Relaxed structures: P-3m1 MgI2(0001) on Immm Rb2PtS2(011)

6 cells of MgI2(0001) on 4 of Rb2PtS2(011), with [1-100] along [100]; the film is strained by +1.2% and −2.2% in the plane and +0.5% along its normal. The learned potential PET-MAD placed the film on the substrate, for up to three pairs of terminations. DFT then relaxed up to 6 Å on each side of the interface, with the rest of the substrate held and the rest of the film rigid, and the same atoms of each slab alone.

The interface (36 I, 18 Mg, 16 Pt, 32 Rb and 32 S atoms), relaxed in r2SCAN+rVV10:
134
Lattice="-7.283 0 0 0 -12.191 0 0 0 56" pbc="T T F"
Rb -3.644 -10.524 7.341
Rb -0.003 -10.524 7.341
Rb -5.465 -4.429 7.341
Rb -1.823 -4.429 7.341
S -5.467 -7.806 7.846
S -1.826 -7.806 7.846
S -3.646 -1.711 7.846
S -0.005 -1.711 7.846
Pt -3.648 -6.911 9.078
Pt -0.006 -6.911 9.078
Pt -5.468 -0.816 9.078
Pt -1.827 -0.816 9.078
S -3.647 -12.067 10.286
S -0.006 -12.067 10.286
S -5.468 -5.971 10.286
S -1.827 -5.971 10.286
Rb -5.466 -9.305 10.904
Rb -1.824 -9.305 10.904
Rb -3.645 -3.21 10.904
Rb -0.004 -3.21 10.904
Rb -3.642 -6.228 13.106
Rb 0 -6.228 13.106
Rb -5.462 -0.133 13.106
Rb -1.821 -0.133 13.106
S -3.642 -9.562 13.678
S 0 -9.562 13.678
S -5.462 -3.466 13.678
S -1.821 -3.466 13.678
Pt -5.462 -8.652 14.904
Pt -1.821 -8.652 14.904
Pt -3.642 -2.557 14.904
Pt 0 -2.557 14.904
S -3.642 -7.743 16.131
S 0 -7.743 16.131
S -5.462 -1.647 16.131
S -1.821 -1.647 16.131
Rb -3.642 -11.077 16.702
Rb 0 -11.077 16.702
Rb -5.462 -4.981 16.702
Rb -1.821 -4.981 16.702
Rb -5.462 -7.997 18.939
Rb -1.821 -7.997 18.939
Rb -3.642 -1.902 18.939
Rb 0 -1.902 18.939
S -5.462 -11.331 19.511
S -1.821 -11.331 19.511
S -3.642 -5.236 19.511
S 0 -5.236 19.511
Pt -3.642 -10.422 20.738
Pt 0 -10.422 20.738
Pt -5.462 -4.326 20.738
Pt -1.821 -4.326 20.738
S -5.462 -9.512 21.964
S -1.821 -9.512 21.964
S -3.642 -3.417 21.964
S 0 -3.417 21.964
Rb -3.642 -6.751 22.535
Rb 0 -6.751 22.535
Rb -5.462 -0.655 22.535
Rb -1.821 -0.655 22.535
Rb -7.277 -9.786 24.757
Rb -3.649 -9.787 24.756
Rb -5.463 -3.668 24.759
Rb -1.82 -3.667 24.757
S -5.463 -6.999 25.338
S -1.822 -6.974 25.311
S -3.64 -0.889 25.375
S -0.003 -0.888 25.376
Pt -5.463 -12.175 26.614
Pt -1.821 -12.166 26.616
Pt -3.642 -6.073 26.558
Pt -0.001 -6.074 26.557
S -5.463 -5.174 27.796
S -1.821 -5.202 27.806
S -7.278 -11.293 27.866
S -3.648 -11.294 27.867
Rb -1.823 -8.597 28.108
Rb -5.464 -8.519 28.297
Rb -3.628 -2.468 28.29
Rb -0.013 -2.466 28.297
I -5.435 -10.412 31.623
I -5.439 -6.349 31.627
I -1.804 -4.305 31.62
I -5.444 -2.282 31.631
I -1.798 -0.246 31.57
I -1.793 -8.362 31.689
Mg -3.03 -10.435 33.296
Mg -6.604 -8.376 33.341
Mg -3.042 -6.321 33.326
Mg -6.677 -4.33 33.305
Mg -2.966 -2.264 33.304
Mg -6.695 -0.23 33.279
I -0.6 -10.413 34.979
I -4.215 -8.384 35.009
I -0.598 -6.339 34.992
I -4.244 -4.293 34.978
I -0.576 -2.272 34.986
I -4.246 -0.255 34.964
I -5.485 -10.406 38.534
I -1.843 -8.374 38.534
I -5.485 -6.343 38.534
I -1.843 -4.311 38.534
I -5.485 -2.279 38.534
I -1.843 -0.247 38.534
Mg -3.057 -10.406 40.208
Mg -6.699 -8.374 40.208
Mg -3.057 -6.343 40.208
Mg -6.699 -4.311 40.208
Mg -3.057 -2.279 40.208
Mg -6.699 -0.247 40.208
I -0.629 -10.406 41.882
I -4.271 -8.374 41.882
I -0.629 -6.343 41.882
I -4.271 -4.311 41.882
I -0.629 -2.279 41.882
I -4.271 -0.247 41.882
I -5.513 -10.413 45.404
I -1.871 -8.381 45.404
I -5.513 -6.349 45.404
I -1.871 -4.318 45.404
I -5.513 -2.286 45.404
I -1.871 -0.254 45.404
Mg -3.087 -10.413 47.072
Mg -6.729 -8.381 47.072
Mg -3.087 -6.349 47.072
Mg -6.729 -4.318 47.072
Mg -3.087 -2.286 47.072
Mg -6.729 -0.254 47.072
I -0.66 -10.412 48.732
I -4.301 -8.38 48.732
I -0.66 -6.348 48.732
I -4.301 -4.316 48.732
I -0.66 -2.284 48.732
I -4.301 -0.253 48.732

The strained slab of P-3m1 MgI2(0001) alone (36 I and 18 Mg atoms), relaxed in r2SCAN+rVV10:
54
Lattice="-7.283 0 0 0 -12.191 0 0 0 30.24" pbc="T T F"
I -5.45 -10.409 6.595
I -1.809 -8.381 6.597
I -5.449 -6.35 6.596
I -1.81 -4.317 6.595
I -5.449 -2.286 6.596
I -1.812 -0.253 6.594
Mg -3.024 -10.41 8.262
Mg -6.665 -8.377 8.262
Mg -3.023 -6.346 8.261
Mg -6.665 -4.315 8.261
Mg -3.026 -2.281 8.26
Mg -6.666 -0.249 8.26
I -0.599 -10.41 9.93
I -4.242 -8.378 9.93
I -0.6 -6.348 9.93
I -4.241 -4.316 9.929
I -0.602 -2.284 9.928
I -4.243 -0.252 9.929
I -5.487 -10.41 13.448
I -1.845 -8.378 13.448
I -5.487 -6.346 13.448
I -1.845 -4.315 13.448
I -5.487 -2.283 13.448
I -1.845 -0.251 13.448
Mg -3.059 -10.41 15.122
Mg -6.701 -8.378 15.122
Mg -3.059 -6.346 15.122
Mg -6.701 -4.315 15.122
Mg -3.059 -2.283 15.122
Mg -6.701 -0.251 15.122
I -0.632 -10.41 16.796
I -4.273 -8.378 16.796
I -0.632 -6.346 16.796
I -4.273 -4.315 16.796
I -0.632 -2.283 16.796
I -4.273 -0.251 16.796
I -5.515 -10.417 20.319
I -1.873 -8.385 20.319
I -5.515 -6.354 20.319
I -1.873 -4.322 20.319
I -5.515 -2.29 20.319
I -1.873 -0.258 20.319
Mg -3.089 -10.417 21.987
Mg -6.731 -8.385 21.987
Mg -3.089 -6.353 21.987
Mg -6.731 -4.322 21.987
Mg -3.089 -2.29 21.987
Mg -6.731 -0.258 21.987
I -0.662 -10.416 23.646
I -4.304 -8.384 23.646
I -0.662 -6.352 23.646
I -4.304 -4.32 23.646
I -0.662 -2.288 23.646
I -4.304 -0.257 23.646
